Relaxed point defects in Sb3As3Se16W8 (P3)

Each is one defect in a periodic cell, named by the atoms that it adds and removes. Nearby atoms may have rearranged, and its site needn't be the most stable one. Unless it was free, the lattice is the bulk crystal's, which may come from another functional.

One interstitial As atom (As10Sb9Se48W24, charge -3), loosely relaxed in r2SCAN+rVV10:
91
Lattice="9.9057 5.719 0 0 11.4381 0 0 0 18.6088" pbc="T T T"
Sb 8.864 11.553 0.444
Sb 5.602 9.602 0.537
Sb 2.328 7.632 0.628
Sb 8.791 7.652 0.725
Sb 2.436 11.488 0.717
Sb 8.954 15.201 0.732
Sb 2.293 3.652 0.78
Sb 5.399 5.559 0.857
As 4.922 2.97 2.156
Se 0.001 1.905 4.501
Se 3.287 1.92 4.497
Se 1.652 4.778 4.492
Se 4.936 4.77 4.512
Se 8.23 4.774 4.492
Se 3.306 7.635 4.495
Se 6.583 7.637 4.489
Se 1.629 10.493 4.489
Se 4.939 10.506 4.485
Se 8.248 10.501 4.481
Se 9.894 13.343 4.483
Se 6.581 13.361 4.458
W 1.643 0.951 6.181
W 3.297 3.82 6.175
W 6.584 3.8 6.161
W 1.65 6.685 6.157
W 4.947 6.683 6.183
W 8.235 6.686 6.156
W 3.283 9.548 6.155
W 6.6 9.548 6.15
W 9.9 9.538 6.153
W 4.953 12.419 6.154
W 8.239 12.404 6.172
W 9.891 15.246 6.152
Se 3.298 1.913 7.84
Se 1.635 4.78 7.824
Se 4.948 4.767 7.844
Se 8.243 4.774 7.815
Se 3.293 7.644 7.828
Se 6.597 7.647 7.828
Se 9.891 7.633 7.822
Se 1.63 10.481 7.826
Se 4.943 10.498 7.811
Se 8.247 10.493 7.817
Se 9.897 13.348 7.822
Se 6.591 13.35 7.841
Se 1.607 0.931 11.03
Se 3.259 3.801 11.019
Se 6.567 3.806 11.021
Se 1.613 6.667 11.029
Se 4.918 6.656 11.034
Se 8.218 6.66 11.04
Se 3.261 9.512 11.022
Se 6.556 9.511 11.033
Se 9.87 9.512 11.03
Se 4.922 12.38 11.022
Se 8.224 12.369 11.028
Se 9.859 15.24 11.036
W 3.261 1.893 12.678
W 4.913 4.74 12.69
W 1.608 4.76 12.689
W 8.202 4.756 12.703
W 3.265 7.615 12.695
W 6.565 7.606 12.704
W 9.869 7.61 12.703
W 1.617 10.461 12.695
W 4.898 10.47 12.692
W 8.214 10.456 12.69
W 6.576 13.345 12.683
W 9.867 13.33 12.698
Se 3.25 3.791 14.343
Se 4.924 12.395 14.34
Se 8.217 12.354 14.346
Se 6.557 3.797 14.378
Se 4.914 6.64 14.365
Se 1.615 6.668 14.368
Se 8.223 6.661 14.378
Se 3.266 9.513 14.371
Se 6.545 9.52 14.358
Se 9.875 9.52 14.368
Se 1.623 12.367 14.359
Se 9.862 15.238 14.366
As 8.417 13.54 17.36
As 4.223 4.058 17.575
As 4.366 11.328 17.553
As 4.52 7.672 17.747
As 7.83 9.514 17.675
As 1.067 1.793 17.831
As 1.3 5.656 17.791
As 1.198 9.588 17.837
As 7.654 5.665 17.986
Sb 5.755 13.441 18.478

One interstitial Sb atom (As9Sb10Se48W24, charge +1), loosely relaxed in r2SCAN+rVV10:
91
Lattice="9.9057 5.719 0 0 11.4381 0 0 0 18.6088" pbc="T T T"
Sb 5.39 5.727 0.416
Sb 5.498 9.526 0.542
Sb 5.478 13.403 0.498
Sb 2.511 3.974 0.563
Sb 8.664 7.617 0.723
Sb 8.849 11.402 0.706
Sb 2.522 7.195 0.939
As 0.928 9.48 0.853
Sb 8.118 15.231 1.101
Sb 2.337 11.722 1.39
Se 0.061 1.933 4.423
Se 3.355 1.946 4.439
Se 1.697 4.801 4.415
Se 5.002 4.796 4.411
Se 8.311 4.812 4.446
Se 0.048 7.659 4.415
Se 3.362 7.664 4.44
Se 6.651 7.655 4.421
Se 4.996 10.518 4.425
Se 8.296 10.502 4.425
Se 6.655 13.369 4.416
Se 1.696 10.5 4.463
W 1.705 0.984 6.098
W 0.052 3.841 6.083
W 6.651 3.841 6.081
W 3.353 3.851 6.086
W 1.699 6.704 6.083
W 5.009 6.695 6.088
W 8.307 6.713 6.093
W 0.043 9.553 6.104
W 3.359 9.562 6.105
W 6.647 9.559 6.088
W 5.006 12.422 6.089
W 8.307 12.416 6.079
Se 1.697 4.799 7.746
Se 8.302 10.511 7.745
Se 6.658 13.373 7.745
Se 0.052 1.941 7.756
Se 3.355 1.944 7.754
Se 5.004 4.791 7.751
Se 8.294 4.799 7.754
Se 0.045 7.644 7.753
Se 3.353 7.647 7.754
Se 6.65 7.656 7.755
Se 1.696 10.512 7.765
Se 5.006 10.52 7.76
Se 1.643 0.95 10.974
Se 3.291 3.809 10.967
Se 1.646 6.673 10.963
Se 4.95 6.663 10.971
Se 8.247 6.671 10.974
Se 3.293 9.531 10.969
Se 6.591 9.528 10.975
Se 9.89 9.529 10.968
Se 4.951 12.394 10.973
Se 8.243 12.381 10.974
Se 6.597 15.245 10.978
Se 9.89 15.247 10.978
W 3.299 1.905 12.633
W 1.633 4.766 12.627
W 4.942 4.756 12.637
W 8.237 4.771 12.642
W 3.299 7.623 12.63
W 6.594 7.622 12.638
W 9.893 7.628 12.635
W 1.642 10.478 12.636
W 4.939 10.488 12.634
W 8.243 10.476 12.641
W 6.598 13.34 12.646
W 9.897 13.328 12.631
Se 1.644 0.958 14.288
Se 3.273 3.812 14.283
Se 6.594 3.809 14.309
Se 1.653 6.671 14.29
Se 4.947 6.658 14.297
Se 8.247 6.682 14.306
Se 3.296 9.524 14.296
Se 6.58 9.529 14.297
Se 9.9 9.531 14.306
Se 4.948 12.39 14.309
Se 8.251 12.375 14.302
Se 9.887 15.232 14.282
Sb 1.055 10.686 17.081
As 4.491 3.781 17.446
As 4.283 7.728 17.619
As 7.991 5.58 17.739
As 7.764 9.547 17.699
As 1.112 5.766 17.763
As 7.818 13.353 17.809
As 4.016 11.421 17.887
As 1.124 1.763 18.095

One interstitial W atom (As9Sb9Se48W25, charge +4), relaxed in r2SCAN+rVV10:
91
Lattice="9.9057 5.719 0 0 11.4381 0 0 0 18.6088" pbc="T T T"
Sb 2.298 11.609 0.322
Sb 9.017 7.593 0.357
Sb 8.955 15.256 0.688
Sb 5.562 9.409 0.797
Sb 8.951 11.335 0.817
Sb 5.634 13.23 0.832
Sb 2.478 7.247 0.905
Sb 2.575 4.106 1.143
Sb 5.167 5.691 1.077
Se 3.283 1.896 4.385
Se 4.932 4.738 4.416
Se 1.615 4.767 4.415
Se 8.229 4.754 4.387
Se 3.292 7.619 4.403
Se 6.584 7.613 4.386
Se 9.886 7.618 4.383
Se 1.634 10.474 4.375
Se 4.93 10.488 4.396
Se 8.224 10.464 4.4
Se 6.6 13.337 4.408
Se 9.886 13.335 4.384
W 8.239 6.661 6.045
W 1.633 12.377 6.041
W 9.885 15.244 6.04
W 3.274 3.797 6.059
W 1.631 6.672 6.057
W 4.939 6.658 6.056
W 3.285 9.529 6.051
W 6.578 9.517 6.054
W 9.878 9.517 6.059
W 4.936 12.388 6.054
W 8.245 12.376 6.055
W 6.594 15.237 6.063
Se 3.277 1.893 7.716
Se 1.624 4.761 7.72
Se 4.93 4.751 7.722
Se 8.242 4.76 7.717
Se 3.287 7.62 7.717
Se 6.587 7.611 7.715
Se 9.888 7.609 7.712
Se 1.627 10.475 7.708
Se 4.93 10.48 7.717
Se 8.228 10.471 7.721
Se 6.591 13.331 7.723
Se 9.887 13.343 7.716
Se 1.617 0.977 11.045
Se 3.253 3.842 11.049
Se 6.554 3.837 11.046
Se 4.909 6.698 11.049
Se 8.204 6.71 11.039
Se 3.27 9.549 11.029
Se 9.861 9.57 11.044
Se 1.598 6.699 11.06
Se 6.556 9.557 11.057
Se 4.915 12.43 11.052
Se 8.222 12.416 11.063
Se 9.844 15.262 11.052
W 3.269 1.948 12.717
W 1.601 4.789 12.727
W 4.905 4.788 12.719
W 8.19 4.811 12.706
W 6.551 7.649 12.722
W 3.256 7.657 12.716
W 9.856 7.663 12.696
W 1.612 10.481 12.685
W 4.895 10.518 12.715
W 8.211 10.508 12.727
W 6.57 13.377 12.726
W 9.864 13.363 12.74
Se 1.571 0.919 14.338
Se 3.255 3.843 14.387
Se 6.556 3.846 14.387
Se 1.619 6.701 14.392
Se 4.904 6.691 14.374
Se 8.258 6.698 14.396
Se 3.262 9.552 14.379
Se 6.542 9.561 14.373
Se 9.865 9.554 14.388
Se 4.915 12.429 14.376
Se 8.211 12.407 14.39
Se 9.837 15.349 14.391
W 0.111 11.429 16.504
As 1.189 2.04 17.283
As 7.832 5.564 17.594
As 1.197 9.559 17.629
As 4.506 7.506 17.837
As 7.69 9.59 17.785
As 4.68 11.333 17.756
As 1.263 5.519 17.901
As 7.861 13.284 17.949
As 4.517 3.737 17.963

One interstitial W atom (As9Sb9Se48W25, charge +3, atomic moments summing to 0.9 μB), relaxed in r2SCAN+rVV10:
91
Lattice="9.9057 5.719 0 0 11.4381 0 0 0 18.6088" pbc="T T T"
Sb 2.24 11.659 0.19
Sb 9.005 7.568 0.405
Sb 5.387 5.698 0.623
Sb 5.63 13.26 0.739
Sb 5.305 9.376 0.768
Sb 8.735 11.245 0.901
Sb 9.087 15.065 0.864
Sb 2.361 7.036 1.093
Sb 2.596 4.096 1.25
Se 3.264 1.939 4.407
Se 1.586 4.815 4.435
Se 4.915 4.801 4.41
Se 8.208 4.811 4.408
Se 3.275 7.673 4.431
Se 6.564 7.668 4.409
Se 9.863 7.671 4.407
Se 1.613 10.523 4.397
Se 4.913 10.534 4.419
Se 8.202 10.51 4.441
Se 6.575 13.382 4.42
Se 9.863 13.378 4.41
W 1.609 0.99 6.065
W 3.26 3.85 6.068
W 6.566 3.851 6.075
W 1.612 6.721 6.081
W 4.921 6.706 6.076
W 8.217 6.715 6.072
W 3.263 9.58 6.078
W 6.554 9.566 6.088
W 9.859 9.563 6.09
W 4.917 12.434 6.078
W 8.219 12.427 6.084
W 9.865 15.291 6.063
Se 3.257 1.947 7.732
Se 1.613 4.808 7.741
Se 4.91 4.799 7.736
Se 8.217 4.806 7.733
Se 3.269 7.668 7.74
Se 6.565 7.657 7.744
Se 9.868 7.655 7.742
Se 1.605 10.525 7.733
Se 4.907 10.531 7.747
Se 6.567 13.386 7.743
Se 9.868 13.391 7.74
Se 8.208 10.52 7.753
Se 0.012 3.818 11.025
Se 3.312 3.819 11.026
Se 1.657 6.675 11.039
Se 4.966 6.676 11.037
Se 8.258 6.683 11.034
Se 3.328 9.516 11.01
Se 6.61 9.523 11.037
Se 1.671 12.389 11.019
Se 4.973 12.399 11.022
Se 8.28 12.384 11.037
Se 6.608 15.248 11.019
Se 9.903 15.234 11.025
W 0.017 1.915 12.684
W 1.66 4.765 12.703
W 4.965 4.763 12.699
W 8.246 4.769 12.681
W 0.014 7.616 12.714
W 3.311 7.627 12.706
W 6.602 7.623 12.714
W 1.673 10.456 12.659
W 4.954 10.491 12.693
W 8.265 10.477 12.703
W 6.627 13.349 12.695
W 3.328 13.354 12.685
Se 1.662 12.329 14.32
Se 4.975 12.406 14.348
Se 0.015 3.81 14.362
Se 3.31 3.812 14.356
Se 1.668 6.668 14.378
Se 4.957 6.661 14.369
Se 8.311 6.653 14.379
Se 3.315 9.532 14.359
Se 6.598 9.538 14.357
Se 8.267 12.38 14.365
Se 6.612 15.248 14.366
Se 9.904 15.318 14.359
W 0.011 0.087 16.437
As 1.063 2.124 17.226
As 1.113 9.604 17.567
As 4.676 11.342 17.684
As 7.916 5.383 17.84
As 4.156 7.536 17.787
As 4.369 3.695 17.864
As 7.507 9.482 17.851
As 7.916 13.233 17.942
As 1.08 5.37 18.059

Se in place of one W atom (As9Sb9Se49W23, charge -2), relaxed in r2SCAN+rVV10:
90
Lattice="9.9057 5.719 0 0 11.4381 0 0 0 18.6088" pbc="T T T"
Sb 5.513 5.69 0.734
Sb 8.76 7.551 0.656
Sb 8.8 11.395 0.744
Sb 2.177 3.752 0.81
Sb 2.176 7.543 0.815
Sb 5.522 9.458 0.775
Sb 5.492 13.278 0.833
Sb 8.763 15.213 0.776
Sb 2.169 11.397 0.866
Se 9.641 7.832 4.082
Se 5.057 4.781 4.387
Se 0.055 7.555 4.376
Se 3.334 7.582 4.425
Se 6.569 7.663 4.413
Se 1.69 10.396 4.438
Se 4.948 10.522 4.411
Se 8.222 10.53 4.429
Se 3.404 13.381 4.435
Se 6.685 13.394 4.422
Se 1.699 4.68 4.475
Se 8.39 16.262 4.473
Se 1.022 1.349 6.081
W 3.48 3.832 6.081
W 6.681 3.86 6.081
W 1.674 6.63 6.082
W 4.988 6.646 6.081
W 8.277 6.829 6.071
W 0.094 9.398 6.08
W 3.372 9.483 6.082
W 9.817 9.486 6.081
W 6.576 9.569 6.08
W 5.053 12.403 6.079
W 8.314 12.417 6.083
Se 1.702 4.674 7.695
Se 3.327 7.582 7.743
Se 6.575 7.66 7.739
Se 1.691 10.41 7.714
Se 8.227 10.531 7.74
Se 3.406 13.38 7.714
Se 6.675 13.392 7.744
Se 8.391 16.258 7.687
Se 5.061 4.785 7.778
Se 0.055 7.557 7.781
Se 4.952 10.516 7.751
Se 9.635 7.812 8.051
Se 0.005 3.826 11.005
Se 3.3 3.817 10.994
Se 6.608 3.814 10.997
Se 1.656 6.676 10.997
Se 4.954 6.672 10.997
Se 8.252 6.67 11.003
Se 3.301 9.534 10.988
Se 6.601 9.535 10.995
Se 1.655 12.391 10.989
Se 4.955 12.398 10.99
Se 8.256 12.391 10.999
Se 9.902 15.253 10.993
W 0.004 1.912 12.66
W 3.304 1.909 12.658
W 1.652 4.775 12.67
W 4.952 4.763 12.663
W 8.252 4.767 12.67
W 0.002 7.629 12.663
W 3.305 7.633 12.663
W 6.602 7.628 12.663
W 1.65 10.482 12.657
W 4.945 10.493 12.66
W 8.253 10.485 12.666
W 6.605 13.347 12.665
Se 0.002 3.814 14.335
Se 3.298 3.812 14.328
Se 6.603 3.812 14.335
Se 1.658 6.685 14.329
Se 4.956 6.668 14.326
Se 8.262 6.684 14.325
Se 3.301 9.537 14.331
Se 6.592 9.536 14.322
Se 1.655 12.387 14.319
Se 4.954 12.398 14.328
Se 8.26 12.388 14.327
Se 9.904 15.254 14.329
As 7.679 5.619 17.775
As 7.688 9.515 17.814
As 1.132 1.842 17.874
As 4.39 3.741 17.92
As 1.107 5.649 17.866
As 4.352 7.597 17.872
As 1.103 9.481 17.939
As 4.361 11.384 17.94
As 7.667 13.309 17.875

Se in place of one W atom (As9Sb9Se49W23, charge -1, atomic moments summing to 0.9 μB), relaxed in r2SCAN+rVV10:
90
Lattice="9.9057 5.719 0 0 11.4381 0 0 0 18.6088" pbc="T T T"
Sb 8.762 7.54 0.636
Sb 5.507 5.68 0.711
Sb 8.797 11.382 0.713
Sb 8.778 15.193 0.735
Sb 2.173 3.745 0.758
Sb 2.169 7.544 0.759
Sb 5.511 9.455 0.75
Sb 2.172 11.402 0.794
Sb 5.486 13.271 0.789
Se 9.669 7.812 4.102
Se 5.053 4.781 4.394
Se 0.053 7.56 4.383
Se 3.339 7.563 4.415
Se 6.58 7.671 4.411
Se 1.679 10.374 4.423
Se 4.917 10.541 4.439
Se 8.223 10.519 4.425
Se 3.417 13.403 4.424
Se 6.702 13.398 4.414
Se 1.691 4.697 4.466
Se 8.372 16.261 4.463
Se 1.048 1.338 6.089
W 3.451 3.856 6.085
W 6.678 3.856 6.085
W 1.677 6.636 6.085
W 5.002 6.652 6.085
W 8.275 6.814 6.076
W 0.06 9.412 6.082
W 3.319 9.441 6.083
W 9.829 9.495 6.085
W 6.576 9.571 6.083
W 8.318 12.403 6.086
W 5.062 12.47 6.081
Se 1.695 4.691 7.712
Se 6.583 7.669 7.749
Se 1.682 10.389 7.731
Se 4.92 10.536 7.727
Se 8.226 10.522 7.749
Se 3.42 13.402 7.733
Se 8.373 16.257 7.704
Se 5.055 4.787 7.78
Se 0.053 7.564 7.782
Se 3.334 7.566 7.758
Se 6.693 13.395 7.757
Se 9.658 7.799 8.044
Se 0.007 3.827 11.023
Se 3.302 3.82 11.013
Se 6.609 3.816 11.014
Se 1.658 6.678 11.015
Se 4.958 6.673 11.014
Se 8.255 6.673 11.021
Se 3.305 9.535 11.006
Se 6.602 9.538 11.012
Se 1.658 12.392 11.006
Se 4.959 12.4 11.009
Se 8.259 12.392 11.016
Se 9.903 15.254 11.011
W 0.007 1.913 12.675
W 3.306 1.911 12.673
W 1.653 4.777 12.685
W 4.955 4.765 12.678
W 8.253 4.77 12.684
W 0.003 7.63 12.678
W 3.308 7.634 12.677
W 6.604 7.631 12.677
W 1.652 10.484 12.672
W 4.948 10.495 12.675
W 8.254 10.486 12.68
W 6.608 13.349 12.679
Se 0.004 3.815 14.349
Se 3.3 3.815 14.342
Se 6.605 3.814 14.349
Se 1.661 6.688 14.343
Se 4.959 6.669 14.34
Se 8.264 6.686 14.339
Se 3.303 9.538 14.345
Se 6.593 9.537 14.337
Se 1.659 12.387 14.332
Se 4.957 12.401 14.342
Se 8.262 12.389 14.341
Se 9.904 15.255 14.341
As 1.112 1.845 17.824
As 1.098 5.644 17.828
As 7.677 5.611 17.764
As 4.361 7.588 17.845
As 7.68 9.499 17.799
As 7.665 13.294 17.846
As 4.392 3.74 17.882
As 1.104 9.482 17.882
As 4.375 11.372 17.891

As in place of one W atom (As10Sb9Se48W23, charge -3), relaxed in r2SCAN+rVV10:
90
Lattice="9.9057 5.719 0 0 11.4381 0 0 0 18.6088" pbc="T T T"
Sb 5.516 5.71 0.793
Sb 8.779 7.571 0.815
Sb 8.805 11.432 0.818
Sb 8.77 15.245 0.812
Sb 2.197 3.775 0.865
Sb 2.17 7.568 0.885
Sb 5.514 9.489 0.874
Sb 2.195 11.419 0.938
Sb 5.494 13.32 0.878
Se 9.79 7.726 4.335
Se 1.663 4.749 4.431
Se 4.999 4.758 4.397
Se 8.303 4.802 4.434
Se 0.032 7.597 4.386
Se 3.335 7.582 4.4
Se 6.572 7.649 4.391
Se 1.681 10.384 4.404
Se 4.943 10.511 4.436
Se 8.224 10.512 4.409
Se 3.402 13.377 4.396
Se 6.676 13.376 4.397
As 1.481 1.058 6.081
W 3.368 3.861 6.071
W 1.676 6.66 6.075
W 4.977 6.652 6.076
W 8.187 6.72 6.072
W 3.352 9.439 6.08
W 0.004 9.457 6.072
W 6.593 9.545 6.077
W 9.859 9.599 6.079
W 5.071 12.424 6.074
W 8.292 12.404 6.077
W 6.645 15.263 6.077
Se 1.671 4.74 7.724
Se 8.307 4.796 7.718
Se 1.681 10.392 7.742
Se 4.95 10.507 7.723
Se 3.398 13.375 7.731
Se 5 4.762 7.755
Se 0.035 7.599 7.758
Se 3.326 7.578 7.758
Se 6.574 7.647 7.753
Se 9.783 7.714 7.811
Se 8.23 10.517 7.753
Se 6.665 13.376 7.759
Se 1.65 0.952 10.958
Se 3.295 3.814 10.962
Se 6.601 3.815 10.965
Se 1.651 6.68 10.961
Se 4.952 6.671 10.967
Se 8.255 6.676 10.959
Se 3.296 9.535 10.956
Se 6.6 9.534 10.96
Se 9.904 9.534 10.96
Se 4.951 12.394 10.961
Se 8.253 12.392 10.967
Se 9.898 15.256 10.962
W -0.001 1.909 12.628
W 3.298 1.907 12.629
W 1.644 4.774 12.634
W 4.947 4.763 12.634
W 8.247 4.774 12.637
W 3.301 7.635 12.632
W 6.605 7.627 12.63
W 1.647 10.483 12.629
W 4.942 10.486 12.633
W 8.254 10.483 12.632
W 6.6 13.347 12.634
W 9.903 13.349 12.632
Se -0.001 3.812 14.302
Se 3.29 3.814 14.296
Se 6.6 3.814 14.303
Se 1.653 6.682 14.298
Se 4.954 6.668 14.297
Se 8.258 6.683 14.298
Se 3.296 9.535 14.304
Se 6.595 9.534 14.294
Se 1.651 12.386 14.294
Se 4.951 12.396 14.298
Se 8.255 12.387 14.295
Se 9.898 15.254 14.298
As 1.103 5.668 17.927
As 7.689 5.684 17.853
As 7.701 9.517 17.938
As 7.674 13.332 17.92
As 1.115 1.865 17.966
As 4.398 3.776 17.951
As 4.354 7.636 17.954
As 1.122 9.512 17.996
As 4.385 11.405 17.997

Sb in place of one Se atom (As9Sb10Se47W24, charge -1), relaxed in r2SCAN+rVV10:
90
Lattice="9.9057 5.719 0 0 11.4381 0 0 0 18.6088" pbc="T T T"
Sb 2.192 7.621 0.697
Sb 5.551 9.507 0.75
Sb 8.827 11.484 0.659
Sb 8.804 15.248 0.71
Sb 2.158 3.853 0.836
Sb 5.505 5.742 0.788
Sb 8.76 7.649 0.753
Sb 2.167 11.392 0.845
Sb 5.554 13.313 0.841
Sb 3.306 13.339 4.111
Se 0.003 1.905 4.424
Se 1.639 4.785 4.427
Se 4.964 4.762 4.427
Se 8.266 4.774 4.433
Se 0.007 7.621 4.429
Se 3.319 7.611 4.432
Se 6.61 7.621 4.425
Se 1.645 10.45 4.43
Se 4.957 10.477 4.423
Se 8.25 10.478 4.428
Se 6.639 13.346 4.43
W 0.001 3.815 6.087
W 3.297 3.824 6.069
W 1.658 6.675 6.1
W 4.97 6.666 6.096
W 8.259 6.674 6.096
W 0.001 9.521 6.101
W 3.309 9.516 6.088
W 6.608 9.522 6.094
W 1.65 12.368 6.068
W 4.981 12.387 6.068
W 8.271 12.382 6.099
W 6.623 15.249 6.09
Se 0.014 1.907 7.746
Se 4.959 4.75 7.748
Se 4.953 10.486 7.745
Se 3.309 13.339 7.692
Se 1.649 4.762 7.752
Se 8.259 4.768 7.76
Se 0.007 7.619 7.766
Se 3.316 7.62 7.759
Se 6.611 7.623 7.762
Se 1.664 10.474 7.753
Se 8.258 10.475 7.758
Se 6.614 13.345 7.751
Se -0.001 3.813 11.006
Se 3.295 3.812 11.007
Se 6.601 3.811 11.005
Se 1.652 6.675 11.005
Se 4.952 6.668 11.003
Se 8.257 6.676 11.003
Se 3.299 9.534 11.005
Se 6.597 9.534 11.004
Se 1.653 12.389 11.006
Se 4.952 12.397 11.007
Se 8.253 12.388 11.006
Se 9.9 15.252 11.005
W 0.003 1.908 12.671
W 3.299 1.907 12.675
W 1.645 4.77 12.674
W 4.948 4.761 12.67
W 8.247 4.771 12.67
W 3.305 7.629 12.669
W 6.601 7.626 12.667
W 1.646 10.482 12.673
W 4.945 10.491 12.67
W 8.251 10.48 12.671
W 6.605 13.346 12.674
W 9.903 13.345 12.669
Se 3.293 3.815 14.338
Se 6.601 3.815 14.341
Se 1.656 6.684 14.332
Se 4.956 6.664 14.33
Se 8.257 6.681 14.332
Se 3.301 9.533 14.341
Se 6.591 9.531 14.33
Se 9.904 9.531 14.342
Se 1.652 12.384 14.338
Se 4.956 12.398 14.339
Se 8.259 12.382 14.334
Se 9.892 15.252 14.332
As 1.148 5.696 17.79
As 7.679 5.734 17.85
As 4.423 7.627 17.842
As 1.102 9.545 17.819
As 7.725 9.552 17.805
As 7.66 13.392 17.796
As 1.123 1.899 17.958
As 4.394 3.781 17.985
As 4.37 11.45 17.958

Sb in place of one W atom (As9Sb10Se48W23, charge +1), relaxed in r2SCAN+rVV10:
90
Lattice="9.9057 5.719 0 0 11.4381 0 0 0 18.6088" pbc="T T T"
Sb 2.212 3.796 0.702
Sb 5.502 5.723 0.717
Sb 2.187 7.619 0.713
Sb 8.805 7.608 0.72
Sb 5.514 9.531 0.725
Sb 2.213 11.449 0.684
Sb 8.809 11.454 0.708
Sb 5.492 13.347 0.697
Sb 8.823 15.236 0.701
Se 0.012 1.904 4.429
Se 1.65 4.772 4.427
Se 4.948 4.755 4.428
Se 8.251 4.772 4.426
Se 0.001 7.625 4.418
Se 3.313 7.626 4.427
Se 6.604 7.625 4.418
Se 1.648 10.479 4.426
Se 4.95 10.495 4.429
Se 8.252 10.476 4.426
Se 3.303 13.344 4.426
Se 6.613 13.342 4.428
W 0.004 3.812 6.089
W 3.299 3.811 6.093
W 1.655 6.676 6.086
W 4.96 6.666 6.087
W 8.258 6.676 6.087
W 3.305 9.532 6.089
W 6.602 9.529 6.088
W 1.657 12.385 6.093
W 4.958 12.395 6.093
W 8.262 12.386 6.087
W 6.605 15.249 6.09
W 9.905 15.249 6.087
Se 8.254 4.768 7.75
Se 0.002 7.625 7.748
Se 3.308 7.625 7.749
Se 6.605 7.624 7.749
Se 0.003 1.905 7.753
Se 3.303 1.906 7.761
Se 1.65 4.772 7.753
Se 4.953 4.763 7.754
Se 1.65 10.479 7.754
Se 4.954 10.487 7.754
Se 8.255 10.48 7.751
Se 6.612 13.342 7.753
Se 1.452 0.84 11.017
Se 3.285 4.025 11.021
Se 8.159 6.619 10.983
Se 4.938 6.739 11
Se 1.649 6.782 10.987
Se 6.674 9.489 11.003
Se 3.304 9.57 11.038
Se 5.123 12.297 11.004
Se 8.332 12.336 11.003
Se 6.567 15.22 11.038
Se 9.828 15.22 11.001
Se 0.075 3.764 11.07
W 8.203 4.752 12.693
W 4.993 4.881 12.692
W 1.641 4.971 12.698
W 9.728 7.525 12.693
W 6.592 7.621 12.689
W 3.293 7.67 12.694
W 1.559 10.37 12.696
W 5.049 10.403 12.694
W 8.297 10.45 12.693
Sb 3.345 13.302 12.664
W 6.734 13.292 12.695
W 9.899 13.344 12.694
Se 0.07 3.764 14.325
Se 3.279 4.004 14.349
Se 8.16 6.624 14.397
Se 4.942 6.732 14.38
Se 1.652 6.788 14.403
Se 6.667 9.486 14.377
Se 3.305 9.573 14.353
Se 1.47 12.284 14.354
Se 5.103 12.314 14.366
Se 8.333 12.33 14.383
Se 6.565 15.223 14.351
Se 9.823 15.223 14.385
As 1.085 1.913 17.802
As 4.41 3.83 17.804
As 1.104 5.706 17.817
As 7.701 5.706 17.824
As 4.397 7.639 17.834
As 1.121 9.532 17.805
As 7.722 9.53 17.836
As 4.427 11.424 17.805
As 7.696 13.352 17.806

Sb in place of one W atom (As9Sb10Se48W23, charge -1), loosely relaxed in r2SCAN+rVV10:
90
Lattice="9.9057 5.719 0 0 11.4381 0 0 0 18.6088" pbc="T T T"
Sb 5.503 5.729 0.747
Sb 8.811 11.443 0.745
Sb 2.21 3.806 0.763
Sb 2.194 7.614 0.756
Sb 8.793 7.618 0.765
Sb 5.512 9.525 0.756
Sb 2.207 11.44 0.772
Sb 5.5 13.336 0.76
Sb 8.81 15.241 0.765
Se 3.475 2.009 4.398
Se 1.651 4.726 4.448
Se 5.019 4.789 4.398
Se 0.006 7.539 4.385
Se 3.309 7.553 4.403
Se 6.532 7.662 4.389
Se 9.777 7.702 4.444
Se 1.639 10.284 4.414
Se 4.923 10.508 4.439
Se 8.183 10.512 4.4
Se 6.674 13.384 4.4
Se 8.298 4.799 4.452
W 3.406 3.897 6.087
W 1.654 6.63 6.085
W 4.962 6.663 6.086
W 8.132 6.736 6.088
W 3.337 9.411 6.086
W 6.565 9.547 6.086
W 9.807 9.61 6.09
Sb 1.707 12.382 6.095
W 5.079 12.426 6.084
W 8.266 12.383 6.084
W 9.887 15.102 6.084
W 6.645 15.272 6.087
Se 1.654 4.724 7.731
Se 8.3 4.792 7.723
Se 9.761 7.706 7.747
Se 4.926 10.504 7.734
Se 3.481 2.009 7.769
Se 5.023 4.794 7.779
Se 0.005 7.54 7.779
Se 3.302 7.554 7.771
Se 6.53 7.664 7.779
Se 1.642 10.285 7.755
Se 8.186 10.52 7.775
Se 6.669 13.382 7.771
Se 3.296 3.815 10.999
Se 6.603 3.813 11
Se 1.652 6.676 11
Se 4.952 6.668 11.003
Se 8.253 6.677 10.997
Se 3.301 9.531 10.999
Se 6.596 9.533 11.001
Se 9.902 9.533 10.997
Se 1.651 12.387 10.993
Se 4.956 12.395 10.999
Se 8.255 12.388 11.003
Se 9.899 15.25 10.999
W 0.001 1.909 12.662
W 3.3 1.907 12.661
W 1.643 4.77 12.666
W 4.949 4.761 12.667
W 8.248 4.772 12.666
W 3.304 7.628 12.667
W 6.601 7.626 12.665
W 1.647 10.48 12.663
W 4.944 10.491 12.667
W 8.25 10.48 12.667
W 6.606 13.347 12.667
W 9.903 13.345 12.665
Se 3.289 3.812 14.327
Se 6.603 3.814 14.337
Se 1.654 6.68 14.329
Se 4.956 6.664 14.329
Se 8.259 6.682 14.328
Se 3.299 9.533 14.336
Se 6.591 9.533 14.329
Se 9.904 9.531 14.335
Se 1.653 12.384 14.324
Se 4.955 12.401 14.329
Se 8.258 12.383 14.329
Se 9.895 15.252 14.327
As 1.108 5.703 17.847
As 4.394 7.638 17.848
As 1.094 1.908 17.87
As 4.413 3.811 17.857
As 7.709 5.707 17.857
As 1.11 9.537 17.864
As 7.718 9.529 17.851
As 4.399 11.43 17.856
As 7.701 13.354 17.851
